Relaxed point defects in CuGaSTe (I212121)

Each is one defect in a periodic cell, named by the atoms that it adds and removes. Nearby atoms may have rearranged, and its site needn't be the most stable one. Unless it was free, the lattice is the bulk crystal's, which may come from another functional.

Te in place of one Ga atom (Cu12Ga11S12Te13, charge +1), relaxed in r2SCAN:
48
Lattice="8.5691 2.8263 5.6311 8.5691 -2.8263 -5.6311 0 11.3052 0" pbc="T T T"
Cu 8.524 4.252 -3.966
Cu 8.601 -1.458 -3.882
S 7.069 5.671 -2.861
S 7.144 -0.022 -2.817
S 12.695 0.113 -2.755
S 4.469 2.706 -2.796
S 10 2.851 -2.838
S 12.81 5.638 -2.836
S 10.077 8.428 -2.837
S 4.313 8.473 -2.798
Cu 8.552 7.041 -1.757
Cu 2.868 1.382 -1.726
Cu 8.564 1.428 -1.707
Cu 14.283 1.468 -1.71
Cu 2.822 6.998 -1.705
Cu 14.28 7.12 -1.73
Ga 11.416 4.233 -1.553
Ga 5.73 4.255 -1.553
Ga 11.415 9.845 -1.55
Ga 5.723 9.893 -1.544
Te 15.751 5.749 -0.109
Te 1.38 8.365 -0.066
Te 4.293 0.095 -0.009
Te 10.016 0.155 -0.02
Te 1.473 2.634 0.042
Te 7.13 2.74 -0.014
Te 12.846 2.725 -0.003
Te 9.985 5.737 -0.038
Te 4.304 5.768 0.006
Te 7.155 8.317 -0.032
Te 12.84 8.345 0.01
Te 15.672 0.196 0.055
Ga 8.573 4.233 1.523
Ga 14.371 4.2 1.482
Ga 2.797 4.28 1.507
Ga 2.868 9.843 1.476
Ga 14.242 9.917 1.507
Cu 5.497 1.67 1.626
Cu 11.604 6.758 1.626
Cu 11.427 1.421 1.7
Cu 5.739 7.055 1.691
Te 8.585 9.954 1.988
S 9.929 2.827 2.816
S 7.225 5.649 2.809
S 10.292 8.095 2.863
S 6.848 11.691 2.881
Ga 8.673 6.964 4.117
Ga 8.488 12.819 4.147

Cu in place of one S atom (Cu13Ga12S11Te12, charge +1), relaxed in r2SCAN:
48
Lattice="8.5691 2.8263 5.6311 8.5691 -2.8263 -5.6311 0 11.3052 0" pbc="T T T"
Cu 8.349 -1.102 -4.021
Cu 8.633 4.199 -3.999
S 7.017 5.549 -2.924
S 12.871 0.025 -2.797
S 10.095 2.826 -2.822
S 4.315 8.479 -2.821
Cu 9.738 8.471 -2.824
S 7.017 0.101 -2.718
Cu 2.879 6.978 -1.763
Cu 2.865 1.353 -1.683
Cu 14.295 7.065 -1.717
Ga 11.342 9.869 -1.698
Cu 14.372 1.387 -1.644
Cu 8.633 1.453 -1.646
Ga 11.507 4.217 -1.561
Cu 8.345 6.751 -1.617
Ga 5.677 4.182 -1.547
Ga 5.643 9.899 -1.497
Te 10.054 5.764 -0.056
Te 7.23 8.41 -0.098
Te 12.824 8.383 -0.095
Te 10.083 0.135 0.003
Te 1.482 2.714 0.044
Te 7.137 2.701 -0.007
Te 12.903 2.703 0.007
Te 4.337 5.774 -0.019
Te 15.708 5.773 -0.005
Te 1.517 8.343 -0.016
Te 4.26 0.095 0.083
Te 15.802 0.067 0.085
Ga 2.94 4.263 1.549
Ga 8.557 4.252 1.491
Ga 14.248 4.292 1.533
Ga 8.62 9.944 1.509
Ga 14.211 9.882 1.488
Cu 5.803 7.091 1.633
Cu 5.726 1.414 1.708
Cu 11.446 1.499 1.749
Cu 11.433 7.126 1.667
Ga 2.78 9.912 1.681
S 9.93 2.842 2.816
S 7.195 5.651 2.809
S 12.824 5.65 2.808
S 4.304 8.453 2.786
S 9.93 8.464 2.802
S 7.215 11.304 2.81
Ga 8.557 7.052 4.126
Ga 8.622 12.664 4.109

Cu in place of one S atom (Cu13Ga12S11Te12, charge -1), loosely relaxed in r2SCAN:
48
Lattice="8.5691 2.8263 5.6311 8.5691 -2.8263 -5.6311 0 11.3052 0" pbc="T T T"
Cu 8.65 4.182 -3.971
Ga 11.085 6.853 -3.788
Cu 8.894 -0.73 -3.453
S 6.968 5.482 -2.958
S 12.899 0.093 -2.76
S 10.139 2.804 -2.811
Cu 9.698 8.436 -2.778
S 4.364 8.456 -2.804
S 6.967 0.118 -2.673
Cu 8.614 6.501 -1.852
Cu 2.893 6.95 -1.823
Ga 11.041 10.122 -1.843
Cu 8.664 1.396 -1.657
Cu 14.203 7.061 -1.678
Cu 2.905 1.319 -1.571
Ga 5.666 4.151 -1.551
Cu 14.491 1.346 -1.55
Ga 11.589 4.136 -1.529
Ga 5.655 9.858 -1.423
Te 7.404 8.336 -0.241
Te 12.712 8.516 -0.196
Te 4.389 5.814 -0.058
Te 1.487 8.213 -0.127
Te 7.119 2.673 0.004
Te 1.512 2.801 0.05
Te 10.094 5.634 -0.012
Te 15.675 5.762 0.004
Te 12.944 2.625 0.068
Te 10.066 0.246 0.178
Te 4.168 11.241 0.198
Te 15.996 11.424 0.282
Ga 14.226 9.895 1.415
Ga 3.031 4.307 1.533
Ga 8.586 9.938 1.502
Ga 8.59 4.168 1.55
Ga 14.23 4.281 1.56
Cu 5.918 7.074 1.586
Cu 11.474 7.134 1.593
Cu 5.65 1.387 1.697
Cu 11.478 1.5 1.867
S 9.928 8.433 2.745
S 7.245 5.621 2.826
S 12.788 5.632 2.823
S 4.335 8.342 2.775
S 7.156 11.286 2.829
S 9.929 2.831 2.923
Ga 8.578 7.082 4.105
Ga 8.567 12.645 4.172

Cu in place of one S atom (Cu13Ga12S11Te12, charge -3), loosely relaxed in r2SCAN:
48
Lattice="8.5691 2.8263 5.6311 8.5691 -2.8263 -5.6311 0 11.3052 0" pbc="T T T"
Cu 8.682 4.231 -3.974
Cu 8.284 9.44 -3.246
S 7.002 5.536 -2.893
S 7.113 0.061 -2.766
S 10.152 2.827 -2.814
S 4.424 8.486 -2.818
Cu 10.001 7.998 -2.508
Ga 11.182 9.925 -2.049
Cu 7.89 7.313 -1.861
Cu 2.881 7.091 -1.774
Cu 14.399 1.501 -1.652
Cu 2.818 1.432 -1.568
Cu 8.668 1.442 -1.646
Ga 5.636 4.165 -1.598
Cu 14.294 7.087 -1.632
Ga 11.483 4.288 -1.511
Ga 5.772 9.904 -1.498
Te 9.867 5.959 -0.347
Te 4.317 5.769 -0.06
Te 12.777 8.477 -0.137
Te 4.319 0.074 0.043
Te 12.85 2.701 0.039
Te 7.198 2.769 -0.036
Te 15.758 5.771 0.023
Te 1.549 8.387 -0.032
Te 10.077 0.096 0.055
Te 15.786 0.124 0.052
Te 1.393 2.663 0.21
Te 6.99 8.388 0.244
Ga 8.749 4.31 1.436
Ga 14.259 9.849 1.435
Ga 2.978 4.234 1.527
Ga 14.274 4.247 1.542
Cu 11.385 7.037 1.505
Ga 8.621 9.929 1.546
Cu 5.785 1.43 1.661
Cu 11.447 1.379 1.782
Cu 5.778 6.741 1.825
Ga 3.001 9.841 1.834
S 10.009 2.843 2.842
S 4.432 2.965 2.788
S 12.774 5.612 2.76
S 10.016 8.44 2.789
S 7.403 5.601 2.873
S 4.483 8.262 2.885
S 7.225 11.324 2.851
Ga 8.631 12.717 4.135
Ga 8.709 7.055 4.179

Cu in place of one S atom (Cu13Ga12S11Te12, charge -2, atomic moments summing to 0.6 μB), loosely relaxed in r2SCAN:
48
Lattice="8.5691 2.8263 5.6311 8.5691 -2.8263 -5.6311 0 11.3052 0" pbc="T T T"
Cu 8.657 4.193 -3.989
Cu 8.83 -1.674 -3.354
S 6.953 5.523 -2.967
S 7.15 0.001 -2.785
S 10.138 2.823 -2.814
S 4.388 8.483 -2.801
Cu 10.236 7.985 -2.218
Ga 11.004 10.154 -1.961
Cu 2.854 7.041 -1.791
Cu 8.097 7.061 -1.845
Cu 8.635 1.436 -1.663
Cu 14.245 7.082 -1.664
Cu 2.833 1.445 -1.579
Cu 14.415 1.4 -1.574
Ga 5.628 4.169 -1.598
Ga 11.536 4.253 -1.55
Ga 5.71 9.956 -1.502
Te 9.915 5.846 -0.28
Te 12.664 8.487 -0.237
Te 4.324 5.785 -0.073
Te 7.141 2.741 -0.036
Te 15.715 5.77 0
Te 1.523 8.334 -0.046
Te 4.273 0.076 0.078
Te 10.047 0.221 0.148
Te 12.87 2.696 0.051
Te 7.118 8.417 0.054
Te 15.861 0.114 0.188
Te 1.395 2.691 0.173
Ga 14.165 9.856 1.397
Ga 8.676 4.25 1.473
Ga 2.966 4.269 1.511
Cu 11.398 7.053 1.525
Ga 14.304 4.227 1.555
Ga 8.609 9.943 1.554
Cu 5.733 1.435 1.699
Cu 5.862 6.872 1.677
Cu 11.474 1.458 1.846
Ga 2.889 9.787 1.78
S 4.347 2.943 2.831
S 7.303 5.579 2.849
S 12.795 5.615 2.753
S 4.479 8.27 2.801
S 9.972 8.423 2.773
S 9.971 2.856 2.889
S 7.199 11.323 2.859
Ga 8.624 7.04 4.139
Ga 8.604 12.708 4.167

Cu in place of one Te atom (Cu13Ga12S12Te11, charge +1), relaxed in r2SCAN:
48
Lattice="8.5691 2.8263 5.6311 8.5691 -2.8263 -5.6311 0 11.3052 0" pbc="T T T"
Cu 8.532 4.174 -3.952
Cu 8.638 -1.336 -3.772
S 9.985 2.735 -2.867
S 7.065 0.036 -2.826
S 12.778 -0.028 -2.8
S 7.109 5.669 -2.82
S 12.773 5.666 -2.827
S 4.324 8.495 -2.818
S 10.05 8.515 -2.777
Cu 14.281 1.424 -1.77
Cu 8.542 1.412 -1.667
Cu 2.869 7.039 -1.698
Cu 14.332 7.007 -1.698
Cu 8.517 7.124 -1.652
Ga 11.355 4.187 -1.615
Ga 5.676 4.277 -1.545
Ga 11.469 9.895 -1.469
Ga 5.629 9.968 -1.524
Cu 1.369 2.348 -0.068
Te 12.812 2.699 -0.051
Te 15.804 5.64 -0.078
Te 10.019 5.797 -0.052
Te 9.95 0.063 0.036
Te 4.15 0.241 0.002
Te 15.837 0.287 -0.02
Te 7.099 2.713 -0.021
Te 4.129 5.606 0.041
Te 1.401 8.355 -0.022
Te 7.011 8.378 0.016
Te 12.991 8.4 0.005
Ga 2.551 3.871 1.382
Ga 8.516 4.293 1.434
Ga 14.255 4.257 1.451
Ga 2.81 9.894 1.513
Ga 14.369 9.989 1.548
Cu 11.447 7.15 1.621
Ga 8.54 9.809 1.566
Cu 5.686 1.421 1.727
Cu 11.393 1.421 1.681
Cu 5.581 6.984 1.669
S 9.903 2.87 2.751
S 7.172 5.66 2.758
S 12.882 5.689 2.76
S 9.969 8.42 2.834
S 7.177 11.312 2.808
Cu 11.417 4.218 3.726
Ga 8.562 12.736 4.082
Ga 8.78 6.783 4.178

Cu in place of one Te atom (Cu13Ga12S12Te11, charge -1), relaxed in r2SCAN:
48
Lattice="8.5691 2.8263 5.6311 8.5691 -2.8263 -5.6311 0 11.3052 0" pbc="T T T"
Ga 10.925 0.887 -3.97
Cu 8.485 4.227 -3.98
Cu 9.006 -0.871 -3.48
S 7 0.047 -2.788
S 9.999 2.87 -2.834
S 7.11 5.689 -2.781
S 12.804 5.69 -2.832
S 4.319 8.499 -2.799
S 12.848 -0.013 -2.701
S 10.094 8.497 -2.651
Cu 8.621 1.371 -1.718
Cu 14.39 1.42 -1.658
Cu 14.429 6.935 -1.669
Cu 2.889 7.011 -1.666
Ga 11.39 4.25 -1.586
Cu 8.49 7.129 -1.585
Ga 5.647 4.289 -1.514
Ga 5.532 10.045 -1.483
Ga 11.588 9.844 -1.42
Te 7.109 2.679 -0.068
Te 15.98 5.503 -0.136
Te 9.996 0.036 0.002
Te 3.983 0.373 -0.045
Cu 1.36 2.301 0.006
Te 12.848 2.737 -0.045
Te 10.02 5.807 -0.006
Te 1.42 8.382 -0.014
Te 6.935 8.424 0.029
Te 13.128 8.399 0.046
Te 16.045 0.399 0.101
Te 4.009 5.471 0.077
Ga 8.502 4.233 1.425
Ga 14.327 4.303 1.421
Ga 2.809 9.951 1.548
Cu 11.429 1.4 1.638
Cu 5.527 6.915 1.613
Cu 11.491 7.169 1.606
Ga 8.521 9.844 1.557
Ga 14.458 10.078 1.566
Cu 5.649 1.421 1.685
S 9.92 2.836 2.696
S 7.177 5.635 2.692
S 12.929 5.699 2.727
S 9.989 8.486 2.762
S 7.179 11.342 2.81
Cu 11.09 4.649 3.621
Ga 9.055 6.559 3.974
Ga 8.582 12.791 4.09

Cu in place of one Ga atom (Cu13Ga11S12Te12, charge -2), loosely relaxed in r2SCAN:
48
Lattice="8.5691 2.8263 5.6311 8.5691 -2.8263 -5.6311 0 11.3052 0" pbc="T T T"
Cu 8.561 4.231 -3.971
Cu 8.571 -1.448 -3.892
S 7.094 -0.007 -2.809
S 12.823 0.019 -2.825
S 4.362 2.792 -2.818
S 10.059 2.846 -2.843
S 7.086 5.641 -2.838
S 12.819 5.657 -2.829
S 4.309 8.475 -2.833
S 10.077 8.468 -2.794
Cu 2.839 1.406 -1.701
Cu 8.616 1.398 -1.699
Cu 14.292 1.444 -1.7
Cu 2.842 7.04 -1.718
Cu 8.509 7.084 -1.695
Cu 14.281 7.127 -1.72
Ga 5.719 4.236 -1.532
Ga 11.43 4.251 -1.543
Ga 5.743 9.812 -1.496
Ga 11.4 9.966 -1.48
Te 9.912 0.04 0.023
Te 4.297 0.103 -0.017
Te 15.705 0.119 0.022
Te 1.425 2.693 0.027
Te 7.15 2.704 -0.017
Te 12.833 2.705 0.003
Te 4.304 5.77 0.006
Te 9.992 5.771 -0.016
Te 15.709 5.751 -0.039
Te 1.423 8.382 -0.026
Te 7.209 8.428 0.029
Te 12.831 8.359 0.004
Ga 2.869 4.238 1.519
Ga 8.571 4.237 1.522
Ga 14.313 4.212 1.509
Ga 2.854 9.903 1.518
Ga 14.251 9.888 1.523
Cu 11.357 1.359 1.647
Cu 5.707 1.415 1.719
Cu 11.427 7.02 1.739
Cu 5.758 7.091 1.656
Cu 8.566 9.869 1.684
S 9.927 2.816 2.813
S 7.226 5.663 2.819
S 9.977 8.445 2.804
S 7.185 11.322 2.783
Ga 8.659 7.094 4.074
Ga 8.484 12.684 4.065

Cu in place of one Ga atom (Cu13Ga11S12Te12, charge -1, atomic moments summing to 0.8 μB), loosely relaxed in r2SCAN:
48
Lattice="8.5691 2.8263 5.6311 8.5691 -2.8263 -5.6311 0 11.3052 0" pbc="T T T"
Cu 8.55 4.219 -3.973
Cu 8.578 -1.435 -3.907
S 7.09 -0.012 -2.813
S 12.805 0.023 -2.814
S 4.355 2.796 -2.813
S 10.046 2.834 -2.834
S 7.088 5.647 -2.839
S 4.31 8.47 -2.827
S 10.067 8.462 -2.809
Cu 2.841 1.4 -1.701
Cu 8.604 1.398 -1.697
Cu 14.298 1.441 -1.712
Cu 2.848 7.037 -1.705
Cu 8.522 7.085 -1.698
Cu 14.286 7.122 -1.723
Ga 5.726 4.234 -1.537
Ga 11.42 4.251 -1.54
Ga 5.726 9.83 -1.501
Ga 11.398 9.934 -1.497
Te 9.878 0.023 0.018
Te 4.29 0.106 -0.007
Te 15.716 0.128 0.014
Te 1.443 2.704 0.025
Te 7.146 2.703 -0.009
Te 12.817 2.679 -0.01
Te 15.684 5.742 -0.033
Te 4.332 5.794 0.004
Te 9.994 5.774 -0.012
Te 1.419 8.369 -0.02
Te 12.839 8.363 0.004
Te 7.247 8.454 0.016
Ga 8.575 4.233 1.52
Ga 14.286 4.199 1.523
Ga 2.873 4.256 1.52
Ga 2.855 9.891 1.514
Ga 14.264 9.896 1.516
Cu 11.352 1.341 1.639
Cu 5.699 1.426 1.727
Cu 11.432 7.024 1.733
Cu 5.79 7.104 1.653
Cu 8.562 9.876 1.708
S 9.932 2.807 2.811
S 7.23 5.669 2.818
S 9.986 8.448 2.809
S 4.259 8.475 2.798
S 7.18 11.335 2.789
Ga 8.653 7.099 4.086
Ga 8.496 12.687 4.077

Ga in place of one S atom (Cu12Ga13S11Te12, charge -1), loosely relaxed in r2SCAN:
48
Lattice="8.5691 2.8263 5.6311 8.5691 -2.8263 -5.6311 0 11.3052 0" pbc="T T T"
Cu 8.265 -1.303 -3.974
Cu 8.646 4.219 -3.983
S 7.035 5.534 -2.871
S 7.034 0.119 -2.774
S 10.111 2.825 -2.821
S 4.391 8.477 -2.821
Ga 9.739 8.479 -2.822
Cu 2.869 7.065 -1.777
Ga 11.409 9.94 -1.773
Cu 8.647 1.431 -1.659
Cu 14.327 1.549 -1.723
Cu 8.268 6.954 -1.669
Cu 14.299 7.088 -1.682
Cu 2.844 1.415 -1.624
Ga 5.663 4.179 -1.537
Ga 11.491 4.242 -1.549
Ga 5.697 9.932 -1.51
Te 15.663 0.085 -0.063
Te 9.979 5.81 -0.133
Te 1.503 8.35 -0.058
Te 12.822 8.415 -0.065
Te 10.078 0.127 0.045
Te 7.162 2.705 -0.014
Te 12.853 2.711 0.029
Te 4.286 5.765 -0.042
Te 15.733 5.771 0.002
Te 4.259 0.063 0.053
Te 1.409 2.664 0.124
Te 7.095 8.39 0.051
Ga 2.921 4.237 1.536
Ga 8.625 4.239 1.485
Ga 14.231 4.298 1.522
Ga 14.264 9.849 1.496
Ga 8.619 9.909 1.51
Cu 11.412 7.062 1.614
Cu 5.73 1.392 1.671
Cu 5.757 6.93 1.709
Cu 11.439 1.411 1.764
Ga 2.839 9.842 1.757
S 4.376 2.938 2.791
S 9.977 2.862 2.828
S 7.304 5.652 2.809
S 12.811 5.652 2.809
S 4.377 8.369 2.828
S 9.974 8.441 2.793
S 7.228 11.304 2.809
Ga 8.625 7.061 4.135
Ga 8.618 12.701 4.108

Ga in place of one S atom (Cu12Ga13S11Te12, charge -2, atomic moments summing to 0.6 μB), loosely relaxed in r2SCAN:
48
Lattice="8.5691 2.8263 5.6311 8.5691 -2.8263 -5.6311 0 11.3052 0" pbc="T T T"
Cu 8.307 -1.272 -4.028
Cu 8.635 4.217 -3.982
S 7.061 0.125 -2.807
S 10.107 2.824 -2.823
S 7.063 5.526 -2.837
S 4.429 8.477 -2.821
Ga 9.653 8.478 -2.821
Cu 2.885 7.092 -1.778
Ga 11.36 9.869 -1.77
Cu 8.634 1.433 -1.662
Cu 14.3 1.531 -1.746
Cu 14.281 7.074 -1.671
Cu 2.864 1.383 -1.633
Cu 8.306 6.924 -1.615
Ga 5.666 4.172 -1.535
Ga 11.475 4.244 -1.537
Ga 5.744 9.936 -1.519
Te 15.662 0.101 -0.083
Te 9.988 5.798 -0.079
Te 4.279 0.043 0.033
Te 10.075 0.132 0.035
Te 7.168 2.718 0
Te 12.856 2.706 0.028
Te 4.291 5.769 -0.041
Te 15.74 5.759 -0.012
Te 1.5 8.347 -0.049
Te 12.847 8.437 -0.041
Te 1.415 2.678 0.063
Te 7.09 8.377 0.072
Ga 2.905 4.232 1.52
Ga 8.652 4.231 1.516
Ga 14.235 4.303 1.518
Ga 14.316 9.847 1.508
Ga 8.608 9.928 1.497
Cu 11.433 7.093 1.619
Cu 5.712 1.405 1.662
Cu 5.732 6.945 1.736
Cu 11.455 1.384 1.768
Ga 2.79 9.911 1.76
S 9.981 2.816 2.848
S 4.329 2.918 2.786
S 7.292 5.651 2.81
S 12.807 5.65 2.808
S 4.331 8.387 2.834
S 9.982 8.488 2.769
S 7.207 11.303 2.809
Ga 8.653 7.075 4.101
Ga 8.605 12.682 4.12

Ga in place of one Te atom (Cu12Ga13S12Te11, charge -1), loosely relaxed in r2SCAN:
48
Lattice="8.5691 2.8263 5.6311 8.5691 -2.8263 -5.6311 0 11.3052 0" pbc="T T T"
Cu 8.471 4.263 -3.966
Cu 8.65 -1.524 -3.865
S 7.14 0.002 -2.869
S 12.785 -0.003 -2.8
S 9.982 2.936 -2.811
S 7.057 5.675 -2.802
S 12.804 5.657 -2.84
S 4.344 8.528 -2.824
S 10.096 8.433 -2.737
Cu 2.797 1.294 -1.819
Cu 14.247 1.443 -1.773
Cu 8.564 1.465 -1.73
Cu 14.323 7.007 -1.699
Cu 2.895 7.104 -1.694
Cu 8.518 7.083 -1.661
Ga 11.382 4.273 -1.551
Ga 5.615 4.263 -1.532
Ga 5.738 9.926 -1.544
Ga 11.502 9.896 -1.496
Te 9.962 0.095 -0.053
Ga 1.427 2.252 -0.067
Te 15.79 5.664 -0.063
Te 4.269 0.165 -0.028
Te 15.729 0.191 -0.011
Te 7.092 2.725 -0.045
Te 12.824 2.726 -0.038
Te 4.092 5.614 0.018
Te 9.987 5.797 0.02
Te 7.049 8.339 0.027
Te 1.404 8.39 -0.014
Te 12.935 8.354 0.007
Ga 2.403 3.976 1.506
Ga 8.476 4.279 1.488
Ga 14.286 4.257 1.467
Ga 2.857 9.897 1.509
Ga 8.542 9.883 1.509
Ga 14.297 9.936 1.54
Cu 11.401 1.39 1.639
Cu 5.692 1.441 1.717
Cu 5.581 6.922 1.656
Cu 11.423 7.131 1.679
S 9.88 2.787 2.71
S 12.842 5.626 2.796
S 7.166 5.663 2.782
S 9.982 8.588 2.766
S 7.166 11.319 2.806
Ga 8.548 12.735 4.081
Ga 8.925 6.873 4.156

Ga in place of one Te atom (Cu12Ga13S12Te11, charge -3), relaxed in r2SCAN:
48
Lattice="8.5691 2.8263 5.6311 8.5691 -2.8263 -5.6311 0 11.3052 0" pbc="T T T"
Cu 8.522 4.202 -3.974
Cu 8.599 -1.378 -3.91
S 4.361 2.824 -2.853
S 10.044 2.833 -2.889
S 7.096 -0.008 -2.826
S 12.837 -0.032 -2.798
S 7.09 5.64 -2.834
S 12.765 5.661 -2.848
S 10.03 8.437 -2.764
S 4.356 8.519 -2.85
Cu 8.565 1.459 -1.768
Cu 2.722 1.61 -1.786
Cu 14.252 1.385 -1.672
Cu 2.895 7.118 -1.743
Cu 8.515 7.06 -1.675
Cu 14.261 7.05 -1.728
Ga 11.338 4.227 -1.572
Ga 11.465 9.896 -1.558
Ga 5.676 4.271 -1.537
Ga 5.692 9.933 -1.494
Te 9.999 0.131 -0.065
Te 4.162 0.184 -0.071
Te 15.755 5.742 -0.119
Ga 1.39 2.297 0.025
Te 7.096 2.687 -0.041
Te 12.838 2.768 -0.004
Te 4.248 5.748 -0.022
Te 9.934 5.732 0.043
Te 12.801 8.293 -0.016
Te 1.413 8.38 -0.023
Te 7.12 8.368 0.043
Te 15.702 0.112 0.065
Ga 2.623 3.949 1.255
Ga 8.451 4.223 1.546
Ga 14.358 4.299 1.471
Ga 14.238 9.846 1.494
Ga 2.824 9.926 1.516
Ga 8.621 9.893 1.523
Cu 5.656 1.355 1.684
Cu 11.403 1.418 1.67
Cu 5.673 7.006 1.699
Cu 11.358 7.035 1.736
S 9.905 2.811 2.777
S 7.132 5.605 2.82
S 9.982 8.555 2.811
S 7.194 11.314 2.789
Ga 8.534 12.744 4.099
Ga 8.875 6.783 4.29

Ga in place of one Te atom (Cu12Ga13S12Te11, charge -2, atomic moments summing to 0.6 μB), relaxed in r2SCAN:
48
Lattice="8.5691 2.8263 5.6311 8.5691 -2.8263 -5.6311 0 11.3052 0" pbc="T T T"
Cu 8.496 4.223 -3.966
Cu 8.612 -1.468 -3.892
S 7.116 -0.003 -2.852
S 12.821 -0.014 -2.799
S 10.02 2.888 -2.847
S 7.066 5.653 -2.823
S 12.789 5.662 -2.843
S 4.347 8.531 -2.841
S 10.063 8.436 -2.744
Cu 2.726 1.473 -1.791
Cu 8.563 1.465 -1.752
Cu 14.26 1.416 -1.712
Cu 14.314 7.015 -1.704
Cu 2.893 7.12 -1.72
Cu 8.502 7.078 -1.674
Ga 11.364 4.26 -1.562
Ga 5.646 4.269 -1.531
Ga 5.713 9.936 -1.525
Ga 11.493 9.894 -1.529
Te 9.982 0.114 -0.065
Te 4.201 0.168 -0.057
Te 15.791 5.674 -0.083
Te 15.702 0.127 0.031
Ga 1.403 2.299 0.031
Te 7.09 2.698 -0.043
Te 12.828 2.753 -0.023
Te 4.189 5.708 -0.004
Te 9.947 5.761 0.021
Te 12.869 8.307 -0.009
Te 1.405 8.381 -0.017
Te 7.082 8.365 0.03
Ga 2.542 4.002 1.376
Ga 8.461 4.241 1.517
Ga 14.313 4.28 1.475
Ga 2.832 9.911 1.515
Ga 8.585 9.891 1.509
Ga 14.256 9.884 1.511
Cu 5.665 1.386 1.696
Cu 11.396 1.406 1.653
Cu 5.642 6.974 1.686
Cu 11.382 7.073 1.697
S 9.889 2.799 2.75
S 7.161 5.635 2.805
S 12.878 5.645 2.793
S 9.988 8.574 2.78
S 7.179 11.31 2.792
Ga 8.534 12.732 4.093
Ga 8.938 6.808 4.193

Ga in place of one Cu atom (Cu11Ga13S12Te12, charge +2), loosely relaxed in r2SCAN:
48
Lattice="8.5691 2.8263 5.6311 8.5691 -2.8263 -5.6311 0 11.3052 0" pbc="T T T"
Ga 8.57 -1.424 -4.099
Cu 8.56 4.22 -3.904
S 7.132 -0.026 -2.817
S 12.836 -0.003 -2.802
S 4.34 2.817 -2.809
S 10.054 2.838 -2.794
S 7.086 5.639 -2.802
S 12.812 5.665 -2.814
S 4.316 8.473 -2.799
S 10.029 8.505 -2.819
Cu 2.876 1.38 -1.726
Cu 8.566 1.431 -1.701
Cu 14.251 1.481 -1.713
Cu 2.828 7.066 -1.702
Cu 8.531 7.053 -1.701
Cu 14.281 7.089 -1.718
Ga 5.709 4.227 -1.506
Ga 11.432 4.26 -1.518
Ga 5.693 9.826 -1.478
Ga 11.444 9.963 -1.468
Te 15.631 0.036 -0.045
Te 4.3 0.127 -0.001
Te 9.977 0.142 0.021
Te 7.134 2.698 0
Te 12.837 2.707 0.016
Te 1.505 2.785 -0.038
Te 4.273 5.769 -0.006
Te 9.999 5.784 -0.014
Te 15.711 5.792 -0.001
Te 1.408 8.34 0.011
Te 7.141 8.338 0.023
Te 12.84 8.349 -0.01
Ga 8.572 4.242 1.489
Ga 14.253 4.275 1.473
Ga 2.892 9.848 1.47
Ga 8.572 9.881 1.53
Ga 2.913 4.296 1.615
Ga 14.218 9.829 1.605
Cu 5.722 1.396 1.714
Cu 11.415 1.405 1.721
Cu 5.69 7.045 1.714
Cu 11.418 7.044 1.713
S 9.952 2.845 2.806
S 7.19 5.638 2.801
S 9.948 8.463 2.818
S 7.209 11.309 2.817
Ga 8.499 7.099 4.056
Ga 8.638 12.685 4.053
